Relaxed crystal structures

CrIr2O7 (P4/nmm), relaxed in r2SCAN+rVV10:
{"group": "P4/nmm", "origin": 2, "cell": {"a": 5.7, "c": 7.371}, "sites": [["Cr", "2c", 0.25, 0.25, 0.1625], ["Ir", "4f", 0.75, 0.25, 0.2516], ["O", "2a", 0.75, 0.25, 0], ["O", "2b", 0.75, 0.25, 0.5], ["O", "2c", 0.25, 0.25, 0.9512], ["O", "8j", 0.039, 0.039, 0.2539]]}

CrIr2O7 (C2/c), relaxed in r2SCAN+rVV10:
{"group": "C2/c", "cell": {"a": 16.811, "b": 4.61, "c": 5.239, "beta": 93.89}, "sites": [["Cr", "4c", 0.25, 0.25, 0], ["Ir", "8f", 0.3993, 0.2593, 0.7126], ["O", "8f", 0.2895, 0.5696, 0.2035], ["O", "8f", 0.355, 0.9249, 0.5134], ["O", "8f", 0.4361, 0.5697, 0.9156], ["O", "4e", 0.5, 0.0622, 0.75]]}

CrIr2O7 (Immm), relaxed in r2SCAN+rVV10:
{"group": "Immm", "cell": {"a": 23.406, "b": 6.289, "c": 3.05}, "sites": [["Ir", "2a", 0, 0, 0], ["Ir", "2b", 0, 0.5, 0.5], ["Ir", "4f", 0.6368, 0.5, 0], ["Cr", "4f", 0.1436, 0.5, 0], ["O", "4h", 0, 0.1959, 0.5], ["O", "4f", 0.0528, 0.5, 0], ["O", "4e", 0.0831, 0, 0], ["O", "4e", 0.1871, 0, 0], ["O", "8n", 0.6322, 0.8117, 0], ["O", "4f", 0.2099, 0.5, 0]]}

CrIr2O7 (Cmc21), relaxed in r2SCAN+rVV10:
{"group": "Cmc2_1", "cell": {"a": 3.043, "b": 31.413, "c": 4.485}, "sites": [["Ir", "4a", 0, 0.7866, 0.5], ["Ir", "4a", 0, 0.3594, 0.0017], ["Cr", "4a", 0, 0.9368, 0.4749], ["O", "4a", 0, 0.8301, 0.1923], ["O", "4a", 0, 0.742, 0.805], ["O", "4a", 0, 0.3994, 0.3186], ["O", "4a", 0, 0.3148, 0.696], ["O", "4a", 0, 0.9665, 0.1987], ["O", "4a", 0, 0.8868, 0.8086], ["O", "4a", 0, 0.4535, 0.6643]]}

CrIr2O6 (Pnnm), relaxed in r2SCAN+rVV10:
{"group": "Pnnm", "cell": {"a": 13.348, "b": 4.46, "c": 3.099}, "sites": [["Cr", "2a", 0, 0, 0], ["Ir", "4g", 0.3351, 0.0042, 0], ["O", "4g", 0.1008, 0.3077, 0], ["O", "4g", 0.4364, 0.3109, 0], ["O", "4g", 0.2309, 0.6961, 0]]}

CrIr2O7 (Cmmm), relaxed in r2SCAN+rVV10:
{"group": "Cmmm", "cell": {"a": 90.41, "b": 6.291, "c": 3.085}, "sites": [["Cr", "4g", 0.0559, 0, 0], ["Cr", "4g", 0.1277, 0, 0], ["Cr", "4g", 0.6627, 0, 0], ["Cr", "4g", 0.7325, 0, 0], ["Ir", "4g", 0.5928, 0, 0], ["Ir", "4g", 0.1976, 0, 0], ["Ir", "4h", 0.5576, 0, 0.5], ["Ir", "4h", 0.0928, 0, 0.5], ["Ir", "4h", 0.628, 0, 0.5], ["Ir", "4h", 0.1625, 0, 0.5], ["Ir", "4h", 0.6976, 0, 0.5], ["Ir", "4h", 0.2327, 0, 0.5], ["O", "8q", 0.0588, 0.1879, 0.5], ["O", "8q", 0.0929, 0.3055, 0.5], ["O", "8q", 0.1278, 0.1914, 0.5], ["O", "8q", 0.1627, 0.3086, 0.5], ["O", "8q", 0.1976, 0.194, 0.5], ["O", "8q", 0.2326, 0.3086, 0.5], ["O", "4g", 0.0387, 0, 0], ["O", "4g", 0.5447, 0, 0], ["O", "4g", 0.5714, 0, 0], ["O", "4g", 0.0792, 0, 0], ["O", "4g", 0.1065, 0, 0], ["O", "4g", 0.6144, 0, 0], ["O", "4g", 0.6415, 0, 0], ["O", "4g", 0.1489, 0, 0], ["O", "4g", 0.1761, 0, 0], ["O", "4g", 0.6839, 0, 0], ["O", "4g", 0.7113, 0, 0], ["O", "4g", 0.2191, 0, 0], ["O", "4g", 0.2463, 0, 0], ["O", "4g", 0.0067, 0, 0], ["O", "8q", 0.0175, 0.4042, 0.5]]}

CrIr2O7 (P21/c), relaxed in r2SCAN+rVV10:
{"group": "P2_1/c", "cell": {"a": 7.483, "b": 4.463, "c": 13.845, "beta": 114.01}, "sites": [["Ir", "4e", 0.5783, -0.0089, 0.8594], ["Cr", "4e", 0.1358, -0.0232, 0.7065], ["Ir", "4e", 0.7238, -0.0142, 0.5729], ["O", "4e", 0.9663, 0.3145, 0.0976], ["O", "4e", 0.5329, 0.3035, 0.9479], ["O", "4e", 0.0951, 0.2833, 0.7995], ["O", "4e", 0.6714, 0.2962, 0.6568], ["O", "4e", 0.2466, 0.2985, 0.516], ["O", "4e", 0.7942, 0.2894, 0.3588], ["O", "4e", 0.3813, 0.3082, 0.2333]]}

CrIr2O7 (P21), relaxed in r2SCAN+rVV10:
{"group": "P2_1", "cell": {"a": 9.328, "b": 4.499, "c": 6.239, "beta": 99.6}, "sites": [["Ir", "2a", 0.1217, 0.5, 0.9001], ["Ir", "2a", 0.1243, 0.4999, 0.4107], ["Cr", "2a", 0.3261, 0.0343, 0.2043], ["O", "2a", 0.9687, 0.8058, 0.8647], ["O", "2a", 0.966, 0.7898, 0.3697], ["O", "2a", 0.2818, 0.216, 0.969], ["O", "2a", 0.2851, 0.2194, 0.4195], ["O", "2a", 0.2083, 0.7186, 0.1753], ["O", "2a", 0.2107, 0.6878, 0.6786], ["O", "2a", 0.4891, 0.9401, 0.2423]]}

CrIr2O7 (P-1), relaxed in r2SCAN+rVV10:
{"group": "P-1", "cell": {"a": 8.795, "b": 4.57, "c": 5.254, "alpha": 90.07, "beta": 93.8, "gamma": 105.27}, "sites": [["Ir", "1e", 0.5, 0.5, 0], ["Ir", "1f", 0.5, 0, 0.5], ["Cr", "2i", 0.8169, 0.6704, 0.6973], ["Ir", "2i", 0.799, 0.149, 0.1981], ["O", "2i", 0.5817, 0.8751, 0.1925], ["O", "2i", 0.5852, 0.7152, 0.6948], ["O", "2i", 0.7126, 0.2951, 0.4999], ["O", "2i", 0.714, 0.4312, -0.0119], ["O", "2i", 0.8588, -0.0203, 0.905], ["O", "2i", 0.8579, 0.8625, 0.4189], ["O", "2i", 0.9933, 0.5736, 0.7506]]}

Ir3O7 (C2/c), relaxed in r2SCAN+rVV10:
{"group": "C2/c", "cell": {"a": 17.17, "b": 4.632, "c": 5.289, "beta": 95.48}, "sites": [["Ir", "4c", 0.25, 0.25, 0], ["Ir", "8f", 0.4015, 0.2597, 0.7078], ["O", "8f", 0.2924, 0.5773, 0.1991], ["O", "8f", 0.3564, 0.9281, 0.4991], ["O", "8f", 0.4374, 0.5692, 0.9144], ["O", "4e", 0.5, 0.063, 0.75]]}

CrIr2O7 (P21/c), relaxed in r2SCAN+rVV10:
{"group": "P2_1/c", "cell": {"a": 16.827, "b": 4.615, "c": 5.231, "beta": 93.84}, "sites": [["Ir", "2a", 0, 0, 0], ["Ir", "2d", 0.5, 0, 0.5], ["Ir", "4e", 0.297, 0.0104, 0.4158], ["Cr", "4e", 0.1477, -0.0004, 0.7042], ["O", "4e", 0.0444, 0.3245, 0.1963], ["O", "4e", 0.1067, 0.6845, 0.4959], ["O", "4e", 0.1874, 0.3194, 0.9068], ["O", "4e", 0.2528, 0.6759, 0.2167], ["O", "4e", 0.3336, 0.3202, 0.6178], ["O", "4e", 0.3979, 0.8209, 0.4565], ["O", "4e", 0.4647, 0.3277, 0.3032]]}

CrIr2O7 (C2221), relaxed in r2SCAN+rVV10:
{"group": "C222_1", "cell": {"a": 4.593, "b": 20.328, "c": 4.365}, "sites": [["Cr", "4b", 0, 0.215, 0.25], ["Ir", "4b", 0, 0.0651, 0.25], ["Ir", "4b", 0, 0.3619, 0.25], ["O", "4a", 0.8161, 0, 0], ["O", "8c", 0.1738, 0.142, 0.4667], ["O", "8c", 0.18, 0.2865, 0.4637], ["O", "8c", 0.1881, 0.4292, 0.4779]]}
